Relaxed structures from a DFT study of atomic Hf adsorbed on Hf/N-terminated HfN(100)

They can include metastable forms and reference structures, such as a clean host or a free molecule. Learned potentials proposed many of the starting structures, and made any amorphous part.

A slab (Hf41N40, net moment 1.4 μB), relaxed in rev-vdW-DF2 with the first 40 atoms held:
81
Lattice="10.1277 0 0 0 10.1277 0 0 0 22.5" pbc="T T F"
N 0.01 0 6
Hf 5.074 0 6
N 3.048 1.013 6
Hf 8.112 1.013 6
Hf 1.023 2.026 6
N 6.087 2.026 6
Hf 4.061 3.038 6
N 9.125 3.038 6
N 2.035 4.051 6
Hf 7.099 4.051 6
Hf 0.01 5.064 6
N 5.074 5.064 6
Hf 3.048 6.077 6
N 8.112 6.077 6
N 1.023 7.089 6
Hf 6.087 7.089 6
N 4.061 8.102 6
Hf 9.125 8.102 6
Hf 2.035 9.115 6
N 7.099 9.115 6
Hf 0.01 0 8.265
N 5.074 0 8.265
Hf 3.048 1.013 8.265
N 8.112 1.013 8.265
N 1.023 2.026 8.265
Hf 6.087 2.026 8.265
N 4.061 3.038 8.265
Hf 9.125 3.038 8.265
Hf 2.035 4.051 8.265
N 7.099 4.051 8.265
N 0.01 5.064 8.265
Hf 5.074 5.064 8.265
N 3.048 6.077 8.265
Hf 8.112 6.077 8.265
Hf 1.023 7.089 8.265
N 6.087 7.089 8.265
Hf 4.061 8.102 8.265
N 9.125 8.102 8.265
N 2.035 9.115 8.265
Hf 7.099 9.115 8.265
Hf 8.112 1.013 10.527
Hf 1.027 2.038 10.523
Hf 4.057 3.056 10.52
Hf 7.087 4.055 10.523
Hf 0.028 5.068 10.52
Hf 6.069 7.086 10.52
Hf 9.137 8.098 10.523
Hf 2.039 9.097 10.52
Hf 5.07 10.115 10.523
N 0.015 0.002 10.555
N 3.048 1.013 10.562
N 6.082 2.023 10.555
N 9.123 3.043 10.555
N 2.038 4.051 10.571
N 5.074 5.066 10.571
Hf 3.048 6.077 10.617
N 8.112 6.077 10.562
N 1.022 7.087 10.571
N 4.059 8.102 10.571
N 7.102 9.11 10.555
Hf 0.002 0.012 12.705
Hf 3.048 1.012 12.708
Hf 6.095 2.014 12.705
Hf 9.113 3.03 12.705
Hf 8.112 6.077 12.708
Hf 7.111 9.123 12.705
N 4.075 2.997 12.791
Hf 2.014 4.017 12.801
Hf 5.108 5.043 12.801
N 10.096 5.05 12.791
N 3.048 6.076 12.779
Hf 0.989 7.111 12.801
N 6.128 7.104 12.791
Hf 4.082 8.136 12.801
N 2.021 9.157 12.791
N 5.076 0.006 12.854
N 8.112 1.013 12.852
N 1.02 2.02 12.855
N 7.105 4.049 12.855
N 9.119 8.105 12.854
Hf 3.049 6.078 14.847
